Relaxed structures from a DFT study of interstitial F at the (113) twin boundary in C54 TiSi2

They can include metastable forms and reference structures, such as a clean host or a free molecule. Learned potentials proposed many of the starting structures, and made any amorphous part.

A periodic cell (FSi96Ti48), relaxed in r2SCAN with the first 20 atoms held:
145
Lattice="9.5151 0 0 3.6002 7.5218 0 0 0 28.5201" pbc="T T T"
Si 4.846 6.03 0.62
Si 9.604 6.03 0.62
Si 2.332 2.714 0.798
Si 7.089 2.714 0.798
Si 7.17 7.119 0.988
Si 11.927 7.119 0.988
Ti 4.736 3.611 1.325
Ti 9.494 3.611 1.325
Ti 1.089 0.76 1.959
Ti 5.847 0.76 1.959
Si 5.851 3.106 26.731
Si 10.609 3.106 26.731
Si 4.641 5.986 26.879
Si 9.398 5.986 26.879
Ti 3.598 1.864 27.319
Ti 8.355 1.864 27.319
Si 1.187 0.91 28.019
Si 5.945 0.91 28.019
Ti 2.397 4.916 28.019
Ti 7.155 4.916 28.019
Si 2.344 4.865 2.125
Si 7.101 4.865 2.126
Si 8.28 1.884 2.749
Si 3.522 1.884 2.751
Si 4.784 5.917 3.006
Si 9.541 5.918 3.006
Si 5.929 3.059 3.497
Si 10.686 3.06 3.494
Ti 7.131 7.043 3.659
Ti 11.888 7.044 3.657
Ti 3.531 4.142 4.284
Ti 8.288 4.144 4.286
Si 1.117 0.704 4.482
Si 5.871 0.703 4.483
Si 5.926 5.295 5.101
Si 10.683 5.298 5.102
Si 8.316 1.795 5.245
Si 3.564 1.793 5.252
Si 3.593 6.4 5.81
Si 8.351 6.402 5.816
Ti 5.922 2.931 6.03
Ti 10.681 2.932 6.024
Ti 2.344 0.022 6.603
Ti 7.101 0.023 6.602
Si 3.518 4.087 6.819
Si 8.284 4.088 6.821
Si 4.698 1.163 7.392
Si 9.459 1.165 7.371
Si 5.961 5.185 7.582
Si 10.724 5.184 7.587
Si 2.39 2.278 8.138
Si 7.153 2.275 8.141
Ti 3.556 6.338 8.343
Ti 8.319 6.335 8.356
Ti 4.746 3.408 8.94
Ti 9.507 3.416 8.953
Si 5.925 7.485 9.146
Si 10.66 7.484 9.141
Si 7.112 4.563 9.74
Si 9.495 1.052 9.846
Si 2.334 4.573 9.758
Si 4.771 1.038 9.912
Si 4.791 5.674 10.431
Si 9.551 5.667 10.467
Ti 2.358 2.222 10.666
Ti 7.108 2.211 10.675
Ti 7.118 6.812 11.317
Ti 11.914 6.776 11.272
Si 4.753 3.425 11.49
Si 9.473 3.382 11.543
Si 1.127 0.418 11.944
Si 5.933 0.4 12.079
Si 7.171 4.406 12.238
Si 2.486 4.349 12.397
Si 8.448 1.458 12.6
Si 3.734 1.56 12.609
Ti 4.724 5.549 12.931
Ti 9.484 5.551 13.001
Ti 10.723 2.528 13.737
Ti 6.006 2.611 13.748
Si 11.872 6.579 13.718
Si 6.172 7.344 13.9
F 8.4 5.907 14.606
Si 3.931 1.502 14.929
Si 8.376 1.594 14.866
Si 10.892 4.738 15.017
Si 5.922 4.876 15.036
Si 1.008 0.482 15.506
Si 6.163 0.597 15.45
Ti 3.667 3.863 15.682
Ti 8.412 4.012 15.666
Ti 11.988 6.771 16.211
Ti 7.355 6.762 16.257
Si 1.347 2.679 16.456
Si 6.066 2.774 16.466
Si 4.847 5.648 17.06
Si 9.732 5.598 17.149
Si 3.59 1.609 17.323
Si 8.354 1.615 17.318
Si 2.463 4.495 17.825
Si 7.248 4.515 17.839
Ti 1.254 0.486 18.013
Ti 6.011 0.491 17.995
Ti 4.848 3.39 18.617
Ti 9.622 3.375 18.609
Si 7.261 6.828 18.808
Si 12.021 6.828 18.789
Si 2.465 2.228 19.439
Si 7.218 2.229 19.427
Si 4.811 5.73 19.575
Si 9.562 5.717 19.601
Si 4.788 1.112 20.147
Si 9.543 1.116 20.151
Ti 2.452 4.587 20.355
Ti 7.206 4.585 20.358
Ti 6.03 7.489 20.932
Ti 10.789 7.488 20.928
Si 4.845 3.421 21.153
Si 9.604 3.421 21.151
Si 3.671 6.34 21.719
Si 8.423 6.339 21.729
Si 2.397 2.317 21.922
Si 7.155 2.318 21.919
Si 5.97 5.223 22.468
Si 10.734 5.221 22.468
Ti 4.801 1.163 22.682
Ti 9.559 1.163 22.681
Ti 3.615 4.08 23.28
Ti 8.372 4.08 23.282
Si 2.445 0.004 23.467
Si 7.202 0.004 23.463
Si 6.012 2.915 24.088
Si 10.769 2.914 24.09
Si 3.585 6.442 24.227
Si 8.343 6.441 24.23
Si 3.563 1.805 24.795
Si 8.32 1.806 24.794
Ti 6.012 5.257 24.994
Ti 10.769 5.257 24.993
Ti 1.208 0.703 25.595
Ti 5.967 0.704 25.595
Si 3.618 4.062 25.842
Si 8.376 4.061 25.842
Si 7.157 7.061 26.39
Si 11.916 7.061 26.386

A periodic cell (FSi96Ti48), relaxed in r2SCAN with the first 20 atoms held:
145
Lattice="9.5151 0 0 3.6002 7.5218 0 0 0 28.5201" pbc="T T T"
Si 4.846 6.03 0.62
Si 9.604 6.03 0.62
Si 2.332 2.714 0.798
Si 7.089 2.714 0.798
Si 7.17 7.119 0.988
Si 11.927 7.119 0.988
Ti 4.736 3.611 1.325
Ti 9.494 3.611 1.325
Ti 1.089 0.76 1.959
Ti 5.847 0.76 1.959
Si 5.851 3.106 26.731
Si 10.609 3.106 26.731
Si 4.641 5.986 26.879
Si 9.398 5.986 26.879
Ti 3.598 1.864 27.319
Ti 8.355 1.864 27.319
Si 1.187 0.91 28.019
Si 5.945 0.91 28.019
Ti 2.397 4.916 28.019
Ti 7.155 4.916 28.019
Si 2.346 4.867 2.128
Si 7.103 4.866 2.13
Si 3.523 1.889 2.756
Si 8.28 1.891 2.756
Si 4.789 5.922 3.01
Si 9.543 5.923 3.008
Si 5.928 3.067 3.502
Si 10.685 3.067 3.5
Ti 7.136 7.049 3.665
Ti 11.894 7.051 3.662
Ti 3.531 4.154 4.293
Ti 8.289 4.156 4.296
Si 1.124 0.715 4.489
Si 5.88 0.714 4.488
Si 5.927 5.309 5.114
Si 10.689 5.31 5.098
Si 3.57 1.803 5.257
Si 8.329 1.809 5.258
Si 3.597 6.42 5.827
Si 8.352 6.42 5.831
Ti 5.928 2.944 6.039
Ti 10.688 2.948 6.034
Ti 2.345 0.041 6.622
Ti 7.107 0.046 6.616
Si 3.534 4.105 6.824
Si 8.283 4.103 6.837
Si 4.704 1.182 7.407
Si 9.456 1.199 7.409
Si 5.98 5.203 7.603
Si 10.695 5.216 7.574
Si 2.405 2.277 8.144
Si 7.161 2.299 8.159
Ti 3.581 6.371 8.362
Ti 8.325 6.351 8.375
Ti 4.759 3.43 8.955
Ti 9.505 3.441 8.975
Si 5.917 7.501 9.174
Si 10.684 7.506 9.156
Si 2.399 4.557 9.588
Si 7.076 4.606 9.789
Si 4.788 1.062 9.921
Si 9.555 1.071 9.923
Si 4.767 5.684 10.524
Si 9.534 5.72 10.503
Ti 2.349 2.249 10.689
Ti 7.117 2.234 10.698
Ti 7.142 6.803 11.314
Ti 11.911 6.838 11.297
Si 4.806 3.387 11.487
Si 9.348 3.41 11.561
Si 11.544 4.481 11.939
Si 1.183 0.45 12.143
Si 5.944 0.454 12.103
Si 7.2 4.405 12.416
Si 3.699 1.5 12.625
Si 8.439 1.506 12.648
Ti 9.461 5.62 13.042
Ti 4.63 5.582 13.077
F 3.3 4.07 13.734
Ti 5.988 2.572 13.765
Ti 10.79 2.669 13.751
Si 7.042 6.618 13.758
Si 11.765 6.73 13.763
Si 3.563 1.425 14.909
Si 8.27 1.495 14.911
Si 6.044 4.807 15.067
Si 10.692 4.911 15.135
Si 1.176 0.421 15.252
Si 5.973 0.363 15.291
Ti 3.643 3.883 15.705
Ti 8.38 3.893 15.653
Ti 7.296 6.742 16.239
Ti 12.069 6.773 16.254
Si 6.042 2.639 16.422
Si 1.288 2.67 16.405
Si 4.874 5.639 17.051
Si 9.587 5.628 17.09
Si 3.576 1.582 17.308
Si 8.334 1.604 17.311
Si 2.434 4.47 17.835
Si 7.193 4.454 17.809
Ti 1.232 0.479 17.951
Ti 5.995 0.468 17.968
Ti 4.836 3.361 18.588
Ti 9.596 3.364 18.593
Si 7.246 6.804 18.784
Si 12 6.808 18.789
Si 2.443 2.203 19.416
Si 7.199 2.206 19.418
Si 4.799 5.711 19.558
Si 9.56 5.706 19.579
Si 4.773 1.094 20.129
Si 9.537 1.093 20.129
Ti 7.195 4.569 20.342
Ti 2.438 4.569 20.351
Ti 6.021 7.47 20.918
Ti 10.778 7.471 20.921
Si 4.833 3.41 21.133
Si 9.591 3.406 21.136
Si 3.665 6.327 21.707
Si 8.416 6.327 21.711
Si 2.387 2.304 21.906
Si 7.145 2.306 21.907
Si 5.966 5.209 22.459
Si 10.721 5.21 22.462
Ti 4.792 1.153 22.67
Ti 9.55 1.152 22.671
Ti 3.606 4.069 23.272
Ti 8.363 4.069 23.272
Si 6.039 7.517 23.458
Si 10.797 7.516 23.458
Si 6.006 2.906 24.081
Si 10.763 2.905 24.081
Si 3.58 6.435 24.218
Si 8.338 6.434 24.22
Si 3.557 1.799 24.789
Si 8.315 1.8 24.789
Ti 6.007 5.252 24.988
Ti 10.765 5.251 24.988
Ti 1.204 0.699 25.592
Ti 5.962 0.699 25.592
Si 3.617 4.059 25.837
Si 8.375 4.059 25.837
Si 7.156 7.059 26.381
Si 11.914 7.059 26.381

A periodic cell (FSi96Ti48), relaxed in r2SCAN with the first 20 atoms held:
145
Lattice="9.5151 0 0 3.6002 7.5218 0 0 0 28.5201" pbc="T T T"
Si 4.846 6.03 0.62
Si 9.604 6.03 0.62
Si 2.332 2.714 0.798
Si 7.089 2.714 0.798
Si 7.17 7.119 0.988
Si 11.927 7.119 0.988
Ti 4.736 3.611 1.325
Ti 9.494 3.611 1.325
Ti 1.089 0.76 1.959
Ti 5.847 0.76 1.959
Si 5.851 3.106 26.731
Si 10.609 3.106 26.731
Si 4.641 5.986 26.879
Si 9.398 5.986 26.879
Ti 3.598 1.864 27.319
Ti 8.355 1.864 27.319
Si 1.187 0.91 28.019
Si 5.945 0.91 28.019
Ti 2.397 4.916 28.019
Ti 7.155 4.916 28.019
Si 2.341 4.867 2.129
Si 7.099 4.867 2.127
Si 3.52 1.892 2.757
Si 8.278 1.891 2.755
Si 4.779 5.923 3.009
Si 9.54 5.923 3.01
Si 5.923 3.068 3.502
Si 10.681 3.068 3.503
Ti 7.128 7.053 3.662
Ti 11.886 7.051 3.663
Ti 3.524 4.157 4.296
Ti 8.281 4.157 4.291
Si 1.111 0.715 4.49
Si 5.87 0.716 4.489
Si 5.92 5.312 5.103
Si 10.674 5.313 5.112
Si 3.556 1.809 5.259
Si 8.313 1.807 5.256
Si 3.582 6.422 5.831
Si 8.343 6.423 5.827
Ti 5.914 2.95 6.037
Ti 10.669 2.948 6.038
Ti 2.334 0.044 6.62
Ti 7.091 0.045 6.621
Si 3.51 4.107 6.836
Si 8.263 4.113 6.819
Si 4.686 1.194 7.405
Si 9.443 1.186 7.406
Si 5.931 5.211 7.584
Si 10.721 5.211 7.601
Si 2.385 2.301 8.154
Si 7.143 2.289 8.153
Ti 3.547 6.357 8.373
Ti 8.315 6.367 8.369
Ti 9.493 3.437 8.929
Ti 4.723 3.444 8.976
Si 5.897 7.51 9.161
Si 10.659 7.505 9.168
Si 7.107 4.583 9.668
Si 2.311 4.603 9.785
Si 4.764 1.073 9.913
Si 9.536 1.062 9.919
Si 4.759 5.716 10.51
Si 9.516 5.683 10.517
Ti 2.356 2.231 10.689
Ti 7.085 2.261 10.7
Ti 7.127 6.824 11.305
Ti 11.874 6.822 11.323
Si 9.553 3.357 11.391
Si 4.601 3.436 11.559
Si 1.172 0.48 12.144
Si 5.914 0.457 12.087
Si 6.833 4.464 12.101
Si 2.426 4.422 12.389
Si 3.691 1.5 12.629
Si 8.415 1.498 12.637
Ti 4.692 5.63 13.063
Ti 9.495 5.636 13.081
Ti 5.947 2.601 13.75
Ti 10.577 2.704 13.758
F 8.684 3.93 13.822
Si 7.025 6.686 13.756
Si 11.873 6.656 13.77
Si 8.206 1.4 14.934
Si 3.593 1.49 14.905
Si 6.07 4.807 15.069
Si 10.931 4.876 15.137
Si 1.225 0.411 15.238
Si 5.928 0.353 15.268
Ti 3.715 3.871 15.682
Ti 8.455 3.842 15.787
Ti 7.331 6.744 16.237
Ti 12.134 6.755 16.267
Si 1.324 2.643 16.416
Si 6.084 2.638 16.432
Si 4.92 5.614 17.054
Si 9.658 5.647 17.059
Si 3.598 1.585 17.305
Si 8.373 1.572 17.335
Si 2.486 4.448 17.81
Ti 1.265 0.456 17.95
Si 7.202 4.465 17.854
Ti 6.021 0.466 17.972
Ti 4.856 3.353 18.594
Ti 9.623 3.361 18.588
Si 7.275 6.799 18.789
Si 12.026 6.793 18.797
Si 2.463 2.195 19.413
Si 7.223 2.202 19.423
Si 4.825 5.7 19.567
Si 9.582 5.709 19.567
Si 4.8 1.089 20.133
Si 9.559 1.085 20.126
Ti 2.458 4.56 20.344
Ti 7.218 4.565 20.36
Ti 6.041 7.465 20.92
Ti 10.8 7.467 20.922
Si 4.854 3.402 21.137
Si 9.61 3.402 21.134
Si 3.681 6.32 21.707
Si 8.442 6.326 21.711
Si 2.402 2.301 21.907
Si 7.16 2.3 21.911
Si 5.981 5.207 22.465
Si 10.741 5.205 22.459
Ti 9.565 1.148 22.67
Ti 4.806 1.151 22.674
Ti 3.621 4.065 23.273
Ti 8.379 4.066 23.272
Si 6.051 7.514 23.459
Si 10.808 7.513 23.46
Si 6.019 2.904 24.083
Si 10.776 2.903 24.08
Si 3.59 6.431 24.22
Si 8.347 6.432 24.221
Si 3.567 1.798 24.79
Si 8.325 1.797 24.789
Ti 6.013 5.25 24.991
Ti 10.771 5.249 24.989
Ti 1.213 0.697 25.592
Ti 5.97 0.697 25.593
Si 3.621 4.058 25.837
Si 8.379 4.058 25.837
Si 7.161 7.059 26.382
Si 11.918 7.059 26.381

A periodic cell (FSi96Ti48), relaxed in r2SCAN with the first 20 atoms held:
145
Lattice="9.5151 0 0 3.6002 7.5218 0 0 0 28.5201" pbc="T T T"
Si 4.846 6.03 0.62
Si 9.604 6.03 0.62
Si 2.332 2.714 0.798
Si 7.089 2.714 0.798
Si 7.17 7.119 0.988
Si 11.927 7.119 0.988
Ti 4.736 3.611 1.325
Ti 9.494 3.611 1.325
Ti 1.089 0.76 1.959
Ti 5.847 0.76 1.959
Si 5.851 3.106 26.731
Si 10.609 3.106 26.731
Si 4.641 5.986 26.879
Si 9.398 5.986 26.879
Ti 3.598 1.864 27.319
Ti 8.355 1.864 27.319
Si 1.187 0.91 28.019
Si 5.945 0.91 28.019
Ti 2.397 4.916 28.019
Ti 7.155 4.916 28.019
Si 2.34 4.871 2.123
Si 7.103 4.871 2.125
Si 3.522 1.9 2.753
Si 8.28 1.901 2.755
Si 4.777 5.933 3.005
Si 9.537 5.93 3.007
Si 5.922 3.077 3.499
Si 10.679 3.08 3.499
Ti 7.128 7.064 3.658
Ti 11.883 7.064 3.657
Ti 3.522 4.172 4.287
Ti 8.281 4.169 4.294
Si 1.113 0.732 4.479
Si 5.871 0.728 4.487
Si 5.92 5.328 5.092
Si 10.673 5.331 5.108
Si 3.557 1.832 5.251
Si 8.313 1.825 5.256
Si 3.58 6.447 5.817
Si 8.339 6.44 5.825
Ti 5.917 2.972 6.03
Ti 10.673 2.971 6.03
Ti 2.333 0.075 6.6
Ti 7.092 0.066 6.618
Si 3.504 4.141 6.814
Si 8.276 4.128 6.833
Si 4.687 1.222 7.394
Si 9.45 1.221 7.4
Si 5.929 5.248 7.556
Si 10.705 5.232 7.593
Si 2.379 2.34 8.146
Si 7.142 2.32 8.15
Ti 3.542 6.395 8.352
Ti 8.31 6.399 8.361
Ti 4.728 3.485 8.939
Ti 9.487 3.478 8.984
Si 2.299 0.038 9.123
Si 7.057 0.015 9.165
Si 7.072 4.616 9.655
Si 2.321 4.643 9.757
Si 4.787 1.122 9.903
Si 9.511 1.106 9.912
Si 9.517 5.74 10.518
Si 4.777 5.765 10.467
Ti 2.333 2.289 10.679
Ti 7.112 2.272 10.697
Ti 7.129 6.899 11.223
Ti 11.886 6.848 11.309
Si 4.74 3.478 11.441
Si 9.468 3.46 11.576
Si 1.157 0.505 12.066
Si 5.909 0.487 12.112
Si 7.168 4.471 12.092
Si 2.316 4.47 12.278
Si 8.452 1.531 12.646
Si 3.682 1.639 12.634
Ti 4.809 5.676 13.018
Ti 9.374 5.642 13.122
Si 6.987 6.953 13.642
Ti 5.937 2.623 13.749
Ti 10.736 2.586 13.776
Si 11.797 6.649 13.77
F 4.514 4.149 14.224
Si 7.156 4.775 14.384
Si 3.504 1.443 14.937
Si 8.366 1.393 14.919
Si 10.897 4.748 15.073
Si 1.22 0.334 15.309
Si 5.983 0.322 15.29
Ti 3.697 3.736 15.914
Ti 8.609 3.691 15.878
Ti 7.315 6.653 16.14
Ti 12.153 6.653 16.26
Si 6.169 2.575 16.445
Si 1.422 2.559 16.496
Si 4.959 5.569 17.121
Si 9.692 5.595 17.061
Si 8.383 1.479 17.349
Si 3.634 1.471 17.358
Si 7.212 4.429 17.799
Si 2.468 4.437 17.916
Ti 1.287 0.409 18.016
Ti 6.048 0.402 17.988
Ti 4.875 3.299 18.596
Ti 9.622 3.304 18.614
Si 7.283 6.74 18.775
Si 12.042 6.75 18.824
Si 2.474 2.163 19.445
Si 7.235 2.158 19.433
Si 4.832 5.659 19.578
Si 9.59 5.671 19.58
Si 4.806 1.039 20.138
Si 9.561 1.05 20.156
Ti 2.462 4.53 20.401
Ti 7.223 4.527 20.35
Ti 6.049 7.431 20.929
Ti 10.801 7.434 20.941
Si 4.864 3.367 21.147
Si 9.617 3.368 21.157
Si 3.688 6.301 21.73
Si 8.443 6.292 21.718
Si 2.409 2.264 21.927
Si 7.165 2.271 21.918
Si 5.988 5.179 22.466
Si 10.735 5.185 22.485
Ti 4.815 1.122 22.683
Ti 9.569 1.124 22.692
Ti 3.625 4.045 23.279
Ti 8.38 4.046 23.281
Si 6.056 7.49 23.468
Si 10.814 7.493 23.475
Si 6.02 2.889 24.087
Si 10.778 2.891 24.09
Si 3.593 6.412 24.232
Si 8.35 6.413 24.229
Si 3.568 1.785 24.792
Si 8.324 1.787 24.796
Ti 6.017 5.235 24.997
Ti 10.775 5.236 25.004
Ti 1.214 0.689 25.596
Ti 5.969 0.69 25.596
Si 3.626 4.05 25.841
Si 8.383 4.052 25.842
Si 7.16 7.054 26.385
Si 11.917 7.056 26.388

A periodic cell (FSi96Ti48), relaxed in r2SCAN with the first 20 atoms held:
145
Lattice="9.5151 0 0 3.6002 7.5218 0 0 0 28.5201" pbc="T T T"
Si 4.846 6.03 0.62
Si 9.604 6.03 0.62
Si 2.332 2.714 0.798
Si 7.089 2.714 0.798
Si 7.17 7.119 0.988
Si 11.927 7.119 0.988
Ti 4.736 3.611 1.325
Ti 9.494 3.611 1.325
Ti 1.089 0.76 1.959
Ti 5.847 0.76 1.959
Si 5.851 3.106 26.731
Si 10.609 3.106 26.731
Si 4.641 5.986 26.879
Si 9.398 5.986 26.879
Ti 3.598 1.864 27.319
Ti 8.355 1.864 27.319
Si 1.187 0.91 28.019
Si 5.945 0.91 28.019
Ti 2.397 4.916 28.019
Ti 7.155 4.916 28.019
Si 2.351 4.867 2.128
Si 7.109 4.867 2.129
Si 3.526 1.891 2.758
Si 8.285 1.893 2.757
Si 4.797 5.924 3.011
Si 9.556 5.924 3.012
Si 5.935 3.071 3.502
Si 10.692 3.072 3.502
Ti 7.146 7.051 3.664
Ti 11.904 7.053 3.661
Ti 3.54 4.157 4.293
Ti 8.298 4.16 4.295
Si 1.137 0.718 4.487
Si 5.893 0.717 4.489
Si 5.941 5.313 5.114
Si 10.698 5.317 5.116
Si 3.588 1.81 5.259
Si 8.34 1.813 5.254
Si 3.611 6.423 5.82
Si 8.368 6.424 5.832
Ti 5.95 2.95 6.041
Ti 10.708 2.952 6.039
Ti 2.366 0.049 6.614
Ti 7.123 0.052 6.619
Si 3.551 4.111 6.832
Si 8.313 4.11 6.835
Si 4.721 1.194 7.411
Si 9.485 1.194 7.391
Si 6.001 5.211 7.602
Si 10.761 5.217 7.608
Si 2.419 2.312 8.162
Si 7.183 2.309 8.162
Ti 3.593 6.367 8.351
Ti 8.351 6.364 8.377
Ti 4.781 3.441 8.965
Ti 9.541 3.46 8.972
Si 2.348 0.001 9.156
Si 7.106 -0.001 9.162
Si 2.386 4.622 9.786
Si 7.146 4.604 9.785
Si 4.808 1.081 9.931
Si 9.523 1.093 9.876
Si 4.829 5.693 10.433
Si 9.59 5.732 10.508
Ti 2.379 2.268 10.695
Ti 7.159 2.263 10.703
Ti 7.176 6.823 11.314
Ti 11.934 6.84 11.322
Si 4.774 3.424 11.527
Si 9.527 3.47 11.534
Si 1.19 0.401 11.89
Si 5.98 0.479 12.085
Si 2.568 4.459 12.435
Si 7.327 4.419 12.468
Si 3.711 1.552 12.634
Si 8.505 1.561 12.658
Ti 4.867 5.593 12.923
Ti 9.585 5.688 13.05
Ti 6.008 2.607 13.729
Ti 10.711 2.726 13.695
Si 12.153 6.604 13.808
Si 7.196 6.663 13.757
F 1.373 0.952 14.558
Si 3.965 1.494 14.906
Si 8.074 1.468 14.923
Si 6.05 4.814 15.008
Si 10.787 4.849 15.085
Si 6.005 0.239 15.197
Si 4.706 6.894 15.207
Ti 3.629 3.933 15.561
Ti 8.384 3.882 15.602
Ti 7.314 6.736 16.248
Ti 11.909 6.772 16.31
Si 6.028 2.651 16.397
Si 10.773 2.777 16.501
Si 9.577 5.598 17.071
Si 3.43 1.606 17.208
Si 4.854 5.513 17.151
Si 8.364 1.602 17.288
Si 7.175 4.438 17.789
Si 2.421 4.46 17.813
Ti 1.192 0.439 17.913
Ti 5.955 0.461 17.945
Ti 4.797 3.323 18.569
Ti 9.557 3.372 18.624
Si 7.219 6.799 18.775
Si 11.966 6.801 18.809
Si 2.405 2.192 19.401
Si 7.172 2.192 19.398
Si 4.756 5.688 19.594
Si 9.529 5.718 19.564
Si 4.735 1.088 20.115
Si 9.513 1.088 20.117
Ti 2.408 4.561 20.346
Ti 7.173 4.56 20.332
Ti 5.991 7.463 20.91
Ti 10.75 7.471 20.924
Si 4.814 3.393 21.126
Si 9.571 3.403 21.146
Si 3.628 6.319 21.72
Si 8.392 6.318 21.706
Si 2.367 2.299 21.901
Si 7.125 2.305 21.896
Si 5.943 5.202 22.451
Si 10.699 5.21 22.463
Ti 4.774 1.149 22.662
Ti 9.531 1.147 22.666
Ti 3.59 4.064 23.27
Ti 8.342 4.067 23.272
Si 6.024 7.512 23.452
Si 10.782 7.515 23.457
Si 5.994 2.899 24.077
Si 10.749 2.901 24.079
Si 3.57 6.43 24.222
Si 8.326 6.433 24.217
Si 3.544 1.797 24.787
Si 8.301 1.8 24.788
Ti 5.999 5.247 24.984
Ti 10.758 5.248 24.989
Ti 1.195 0.697 25.59
Ti 5.951 0.698 25.591
Si 3.615 4.057 25.835
Si 8.371 4.059 25.837
Si 7.15 7.056 26.379
Si 11.908 7.058 26.381

A slab (FSi96Ti48), relaxed in r2SCAN with the first 20 atoms held:
145
Lattice="9.5151 0 0 3.6002 7.5218 0 0 0 40.75" pbc="T T F"
Si 5.832 3.123 18.405
Si 10.589 3.123 18.405
Si 4.633 6.003 18.535
Si 9.391 6.003 18.535
Ti 3.577 1.875 18.972
Ti 8.335 1.875 18.972
Si 1.158 0.936 19.682
Si 5.915 0.936 19.682
Ti 2.395 4.929 19.682
Ti 7.152 4.929 19.682
Si 4.847 6.037 20.796
Si 9.605 6.037 20.796
Si 2.337 2.722 20.983
Si 7.095 2.722 20.983
Si 7.171 7.128 21.169
Si 11.928 7.128 21.169
Ti 4.743 3.61 21.492
Ti 9.501 3.61 21.492
Ti 1.103 0.764 22.145
Ti 5.861 0.764 22.145
Si 3.614 1.437 6.5
Si 8.375 1.438 6.501
Si 5.986 4.774 6.723
Si 10.744 4.774 6.722
Si 1.205 0.368 7.069
Si 5.961 0.369 7.07
Ti 3.625 3.853 7.303
Ti 8.383 3.853 7.303
Si 5.994 2.652 7.944
Si 10.751 2.652 7.942
Ti 7.216 6.765 7.853
Ti 11.973 6.765 7.853
Si 4.797 5.711 8.592
Si 9.555 5.712 8.592
Si 3.582 1.589 8.893
Si 8.339 1.589 8.893
Si 2.404 4.487 9.41
Si 7.161 4.487 9.41
Ti 1.211 0.486 9.66
Ti 5.969 0.487 9.661
Ti 4.811 3.353 10.213
Ti 9.568 3.353 10.213
Si 7.215 6.82 10.403
Si 11.973 6.82 10.403
Si 2.437 2.229 11.026
Si 7.195 2.23 11.026
Si 4.759 5.723 11.156
Si 9.517 5.723 11.156
Si 4.735 1.112 11.779
Si 9.493 1.112 11.779
Ti 2.406 4.583 11.959
Ti 7.163 4.583 11.959
Ti 5.987 7.487 12.543
Ti 10.745 7.487 12.543
Si 4.802 3.428 12.765
Si 9.56 3.428 12.765
Si 3.64 6.334 13.337
Si 8.398 6.334 13.337
Si 2.36 2.324 13.533
Si 7.118 2.324 13.533
Si 5.945 5.223 14.09
Si 10.703 5.223 14.09
Ti 4.767 1.169 14.315
Ti 9.524 1.169 14.315
Ti 3.588 4.081 14.92
Ti 8.345 4.081 14.92
Si 2.417 0.014 15.095
Si 7.175 0.014 15.095
Si 5.989 2.917 15.717
Si 10.746 2.917 15.717
Si 3.559 6.45 15.858
Si 8.316 6.45 15.858
Si 3.535 1.816 16.439
Si 8.292 1.816 16.439
Ti 5.987 5.264 16.627
Ti 10.744 5.264 16.627
Ti 1.187 0.714 17.243
Ti 5.944 0.714 17.243
Si 3.604 4.074 17.487
Si 8.362 4.074 17.487
Si 7.144 7.067 18.028
Si 11.901 7.067 18.028
Si 2.358 4.874 22.312
Si 7.116 4.872 22.315
Si 3.532 1.901 22.945
Si 8.288 1.903 22.951
Si 4.8 5.929 23.194
Si 9.555 5.928 23.192
Si 5.936 3.077 23.691
Si 10.695 3.077 23.688
Ti 11.906 7.058 23.849
Ti 7.149 7.058 23.852
Ti 3.537 4.169 24.486
Ti 8.294 4.166 24.49
Si 1.133 0.724 24.679
Si 5.897 0.72 24.681
Si 5.932 5.324 25.307
Si 10.694 5.322 25.293
Si 3.586 1.82 25.452
Si 8.35 1.812 25.462
Si 3.604 6.44 26.029
Si 8.362 6.431 26.027
Ti 5.946 2.956 26.241
Ti 10.7 2.956 26.234
Ti 2.354 0.065 26.813
Ti 7.116 0.065 26.829
Si 3.548 4.121 27.016
Si 8.284 4.113 27.029
Si 4.714 1.202 27.606
Si 9.463 1.213 27.646
Si 5.989 5.233 27.797
Si 10.717 5.236 27.767
Si 2.421 2.307 28.358
Si 7.164 2.306 28.4
Ti 3.589 6.377 28.585
Ti 8.35 6.371 28.577
Ti 4.764 3.471 29.145
Ti 9.522 3.462 29.143
Si 2.31 0.007 29.352
Si 10.742 7.505 29.408
Si 2.35 4.601 29.852
Si 7.126 4.591 29.957
Si 4.826 1.113 30.111
Si 9.571 1.079 30.227
Si 9.55 5.709 30.725
Si 4.8 5.734 30.76
Ti 2.403 2.234 30.921
Ti 7.185 2.251 30.972
Ti 7.185 6.866 31.414
Si 9.624 3.396 31.63
Ti 11.891 6.884 31.64
Si 4.781 3.361 31.65
Si 2.563 4.451 32.208
Si 5.862 0.497 32.276
Si 1.285 0.435 32.447
Si 7.1 4.569 32.454
Si 3.654 1.4 33.117
Ti 9.386 5.612 33.253
Ti 4.731 5.446 33.398
Si 8.432 2.897 33.593
Ti 5.888 2.78 33.743
Ti 1.466 2.862 33.733
Si 6.914 6.701 33.991
Si 11.722 5.524 34.182
F 5.086 4.085 34.91
